Relaxed crystal structures

La2PI2 (P-3m1), relaxed in r2SCAN+rVV10:
{"group": "P-3m1", "cell": {"a": 4.321, "c": 10.914}, "sites": [["P", "1a", 0, 0, 0], ["La", "2d", "1/3", "2/3", 0.1479], ["I", "2d", "2/3", "1/3", 0.3431]]}

LaNCl (C2/m), relaxed in r2SCAN+rVV10:
{"group": "C2/m", "cell": {"a": 7.502, "b": 3.817, "c": 9.372, "beta": 103.85}, "sites": [["La", "4i", 0.4114, 0, 0.15], ["N", "4i", 0.095, 0, 0.0313], ["Cl", "4i", 0.7982, 0, 0.3445]]}

LaNBr (C2/m), relaxed in r2SCAN+rVV10:
{"group": "C2/m", "cell": {"a": 7.551, "b": 3.858, "c": 9.964, "beta": 103.11}, "sites": [["La", "4i", 0.4071, 0, 0.1393], ["N", "4i", 0.0939, 0, 0.0288], ["Br", "4i", 0.7951, 0, 0.3418]]}

La2NBr3 (Ibam), relaxed in r2SCAN+rVV10:
{"group": "Ibam", "cell": {"a": 14.199, "b": 7.236, "c": 6.342}, "sites": [["La", "8j", 0.0901, 0.1694, 0], ["N", "4a", 0, 0, 0.25], ["Br", "4b", 0.5, 0, 0.25], ["Br", "8j", 0.1955, 0.8052, 0]]}

La3O2NBr2 (P3m1), relaxed in r2SCAN+rVV10:
{"group": "P3m1", "cell": {"a": 3.985, "c": 13.142}, "sites": [["La", "1a", 0, 0, 0], ["O", "1b", "1/3", "2/3", 0.0487], ["O", "1a", 0, 0, 0.1877], ["La", "1b", "1/3", "2/3", 0.2348], ["N", "1c", "2/3", "1/3", 0.3734], ["La", "1a", 0, 0, 0.4553], ["Br", "1b", "1/3", "2/3", 0.609], ["Br", "1c", "2/3", "1/3", 0.8463]]}

LaNF (C2/m), relaxed in r2SCAN+rVV10:
{"group": "C2/m", "cell": {"a": 7.2, "b": 3.672, "c": 7.25, "beta": 106.99}, "sites": [["La", "4i", 0.4373, 0, 0.2085], ["N", "4i", 0.0935, 0, 0.0683], ["F", "4i", 0.8222, 0, 0.3783]]}

LaNF (C2/m), relaxed in r2SCAN+rVV10:
{"group": "C2/m", "cell": {"a": 7.269, "b": 3.783, "c": 6.614, "beta": 96.64}, "sites": [["La", "4i", 0.6468, 0, 0.2161], ["N", "4i", 0.9345, 0, 0.0726], ["F", "4i", 0.3267, 0, 0.3923]]}

LaNI (C2/m), relaxed in r2SCAN+rVV10:
{"group": "C2/m", "cell": {"a": 7.643, "b": 3.951, "c": 10.769, "beta": 102.37}, "sites": [["La", "4i", 0.4008, 0, 0.126], ["N", "4i", 0.0923, 0, 0.0257], ["I", "4i", 0.7918, 0, 0.3375]]}

LaNI (C2/m), relaxed in r2SCAN:
{"group": "C2/m", "cell": {"a": 7.682, "b": 3.981, "c": 11.08, "beta": 102.05}, "sites": [["La", "4i", 0.3981, 0, 0.1223], ["N", "4i", 0.0918, 0, 0.0243], ["I", "4i", 0.7882, 0, 0.3282]]}

La2O2(CO3) (Cm), relaxed in r2SCAN+rVV10:
{"group": "Cm", "cell": {"a": 7.177, "b": 3.97, "c": 7.853, "beta": 89.57}, "sites": [["La", "2a", 0, 0, 0.192], ["La", "2a", 0.3368, 0, 0.8054], ["O", "2a", 0.3309, 0, 0.11], ["O", "2a", 0.0028, 0, 0.8892], ["O", "2a", 0.6538, 0, 0.3583], ["O", "2a", 0.6465, 0, 0.6472], ["O", "2a", 0.9134, 0, 0.5105], ["C", "2a", 0.7367, 0, 0.5042]]}

La2O2(CO3) (C2), relaxed in r2SCAN+rVV10:
{"group": "C2", "cell": {"a": 6.701, "b": 4.294, "c": 7.863, "beta": 93.48}, "sites": [["La", "4c", 0.1537, 0, 0.3073], ["C", "2a", 0, 0.3919, 0], ["O", "2a", 0, 0.0948, 0], ["O", "4c", 0.018, 0.5331, 0.8572], ["O", "4c", 0.1808, 0.0024, 0.6122]]}
